Relaxed point defects in CaSO3 (P-3)

Each is one defect in a periodic cell, named by the atoms that it adds and removes. Nearby atoms may have rearranged, and its site needn't be the most stable one. Unless it was free, the lattice is the bulk crystal's, which may come from another functional.

N in place of one O atom (Ca16NO47S16, charge -1), relaxed in r2SCAN:
80
Lattice="9.705 0 0 4.8525 8.4048 0 0 0 13.3859" pbc="T T T"
Ca 4.712 2.774 0.012
Ca 9.732 5.557 0.058
N 2.336 2.243 0.384
O 5.651 5.198 0.435
O 6.585 0.855 0.452
O 10.61 3.982 1.548
O 7.814 5.578 1.491
Ca 2.267 0.158 1.641
S 5.909 0.262 1.643
S 2.15 3.143 1.568
S 6.52 4.905 1.618
O 10.745 7.202 1.551
O 4.554 0.822 1.67
Ca 8.594 2.001 1.689
O 6.671 3.442 1.663
O 3.338 4.059 1.71
Ca 3.687 6.353 1.708
O 6.68 0.684 2.823
O 2.067 2.324 2.837
O 5.804 5.41 2.802
S 4.844 8.386 3.344
O 8.76 2.973 3.909
O 12.446 6.116 3.932
O 7.911 7.741 3.894
Ca 10.846 2.011 4.934
Ca 6.046 6.447 4.949
O 10.045 7.482 5.044
Ca 12.282 8.374 4.972
S 8.032 3.478 5.079
O 11.158 4.393 5.075
O 7.907 4.946 5.052
S 12.373 5.224 5.095
S 8.713 8.113 5.066
O 3.953 1.164 5.177
O 6.728 2.823 5.183
O 3.883 4.416 5.19
O 8.879 3.165 6.274
O 12.231 6.113 6.294
O 8.016 7.536 6.263
S 0.016 0.002 6.688
Ca 4.847 2.805 6.658
Ca 9.708 5.603 6.726
O 6.569 0.866 7.121
O 2.344 2.295 7.119
O 5.676 5.24 7.112
O 10.655 3.964 8.216
O 7.826 5.583 8.206
O 10.618 7.245 8.213
S 5.86 0.296 8.311
O 4.531 0.931 8.329
S 2.183 3.181 8.317
O 6.654 3.457 8.332
O 3.378 4.043 8.342
S 6.524 4.924 8.305
Ca 2.298 0.037 8.406
Ca 8.543 1.971 8.408
Ca 3.752 6.416 8.409
O 6.655 0.671 9.488
O 2.128 2.297 9.487
O 5.794 5.424 9.479
S 0.021 0.008 10.032
O 7.95 7.667 10.533
O 8.74 2.985 10.56
O 12.455 6.139 10.566
O 11.167 4.38 11.628
Ca 10.85 2.001 11.744
O 7.831 4.902 11.741
S 12.369 5.22 11.717
Ca 6.013 6.42 11.695
O 10.049 7.4 11.736
S 8.731 8.064 11.718
Ca 12.245 8.386 11.694
O 4.019 1.11 11.769
S 8.008 3.442 11.751
O 3.9 4.44 11.811
O 6.736 2.729 11.865
O 8.89 3.147 12.926
O 12.194 6.074 12.931
O 7.988 7.536 12.905
S 14.49 8.328 13.362

N in place of one O atom (Ca16NO47S16, charge +1), loosely relaxed in r2SCAN:
80
Lattice="9.705 0 0 4.8525 8.4048 0 0 0 13.3859" pbc="T T T"
Ca 9.744 5.62 0.094
O 6.684 0.929 0.359
O 2.335 2.118 0.365
O 5.569 5.313 0.364
S 14.472 8.321 1.202
S 2.102 3.091 1.543
O 6.73 3.616 1.523
O 3.431 3.826 1.548
N 10.605 3.948 1.472
S 6.44 5.06 1.547
O 7.687 5.846 1.477
O 10.867 7.283 1.519
S 6.035 0.354 1.564
O 4.661 0.886 1.553
Ca 2.566 0.005 1.741
Ca 8.661 2.39 1.773
Ca 13.058 6.067 1.772
O 6.767 0.814 2.747
O 2.132 2.156 2.732
O 5.676 5.432 2.744
S 4.836 8.365 3.314
O 7.878 7.67 3.948
O 8.861 2.931 4.035
O 12.377 6.172 3.993
Ca 1.298 2.048 4.929
Ca 7.322 0.077 4.965
Ca 6.021 6.306 4.962
O 11.193 4.385 5.12
O 7.896 4.909 5.051
O 10.025 7.523 5.063
S 8.673 8.096 5.11
O 3.847 1.158 5.18
O 6.773 2.753 5.201
S 8.064 3.45 5.155
O 3.918 4.504 5.191
S 12.37 5.266 5.15
O 8.01 7.512 6.313
O 8.86 3.206 6.386
O 12.217 6.131 6.353
S 0.013 0.016 6.615
Ca 4.841 2.804 6.665
Ca 9.7 5.603 6.752
O 6.533 0.856 7.109
O 2.345 2.329 7.103
O 5.685 5.23 7.104
O 10.7 4.034 8.221
O 7.837 5.531 8.212
O 10.554 7.25 8.221
S 5.82 0.293 8.297
O 4.509 0.96 8.333
S 2.195 3.215 8.299
O 6.617 3.426 8.326
S 6.531 4.893 8.29
Ca 2.296 0.055 8.398
Ca 8.511 1.959 8.411
O 3.421 4.028 8.353
Ca 3.757 6.401 8.409
O 6.65 0.663 9.461
O 2.096 2.299 9.452
O 5.796 5.419 9.457
O 8.761 3.115 10.436
O 8.017 7.604 10.438
S 4.868 8.39 10.382
O 12.323 6.116 10.462
Ca 7.232 0.028 11.624
Ca 1.278 2.119 11.647
Ca 6.093 6.215 11.615
O 3.836 1.186 11.663
O 6.717 2.755 11.694
S 8.058 3.35 11.7
O 3.924 4.499 11.713
S 12.401 5.3 11.679
S 8.589 8.128 11.684
O 11.202 4.453 11.812
O 9.915 7.524 11.941
O 7.973 4.804 11.982
O 8.897 2.726 12.763
O 12.378 6.27 12.822
O 7.679 7.68 12.782
Ca 4.806 2.784 13.289

N in place of one O atom (Ca16NO47S16, atomic moments summing to 0.7 μB), loosely relaxed in r2SCAN:
80
Lattice="9.705 0 0 4.8525 8.4048 0 0 0 13.3859" pbc="T T T"
Ca 4.717 2.778 0.014
Ca 9.73 5.556 0.061
N 2.341 2.221 0.381
O 5.64 5.226 0.44
O 6.609 0.858 0.456
O 10.609 3.963 1.546
O 7.804 5.593 1.499
Ca 2.344 0.141 1.646
S 5.932 0.266 1.647
S 2.147 3.122 1.564
O 6.657 3.457 1.649
S 6.51 4.921 1.618
O 10.773 7.205 1.558
O 4.579 0.828 1.668
Ca 8.58 2.086 1.694
O 3.335 4.038 1.703
Ca 13.329 6.301 1.709
O 6.702 0.7 2.822
O 2.072 2.305 2.832
O 5.787 5.411 2.803
S 4.847 8.384 3.259
O 8.775 2.958 3.921
O 12.449 6.134 3.94
O 7.889 7.738 3.903
Ca 1.184 2.047 4.937
Ca 6.057 6.397 4.95
O 10.031 7.486 5.039
Ca 12.234 8.392 4.976
S 8.038 3.465 5.086
O 11.165 4.403 5.075
O 7.912 4.932 5.052
S 12.379 5.236 5.1
S 8.699 8.115 5.068
O 3.933 1.167 5.176
O 6.736 2.806 5.183
O 3.891 4.431 5.19
O 8.885 3.161 6.28
O 12.23 6.124 6.297
O 8.01 7.53 6.266
S 0.016 0.001 6.702
Ca 4.845 2.805 6.661
Ca 9.708 5.603 6.722
O 6.575 0.868 7.119
O 2.342 2.287 7.112
O 5.668 5.246 7.109
O 10.644 3.95 8.216
O 7.818 5.598 8.206
O 10.63 7.243 8.215
S 5.87 0.294 8.306
O 4.542 0.931 8.329
S 2.173 3.168 8.311
O 6.647 3.468 8.33
O 3.37 4.028 8.344
S 6.518 4.936 8.301
Ca 2.353 0.018 8.404
Ca 8.531 2.022 8.407
Ca 3.706 6.375 8.41
O 6.669 0.679 9.479
O 2.121 2.272 9.474
O 5.779 5.435 9.47
S 0.011 0.001 10.116
O 7.929 7.656 10.54
O 8.757 2.974 10.562
O 12.448 6.158 10.571
O 11.172 4.398 11.639
Ca 7.293 0.004 11.689
Ca 1.202 2.059 11.725
O 7.856 4.89 11.746
S 12.374 5.237 11.72
Ca 6.036 6.334 11.69
O 10.023 7.383 11.744
S 8.711 8.059 11.722
O 4.012 1.104 11.766
S 8.021 3.428 11.75
O 3.907 4.46 11.812
O 6.745 2.722 11.861
O 8.903 3.131 12.924
O 12.197 6.094 12.932
O 7.966 7.535 12.907
S 14.497 8.34 13.334
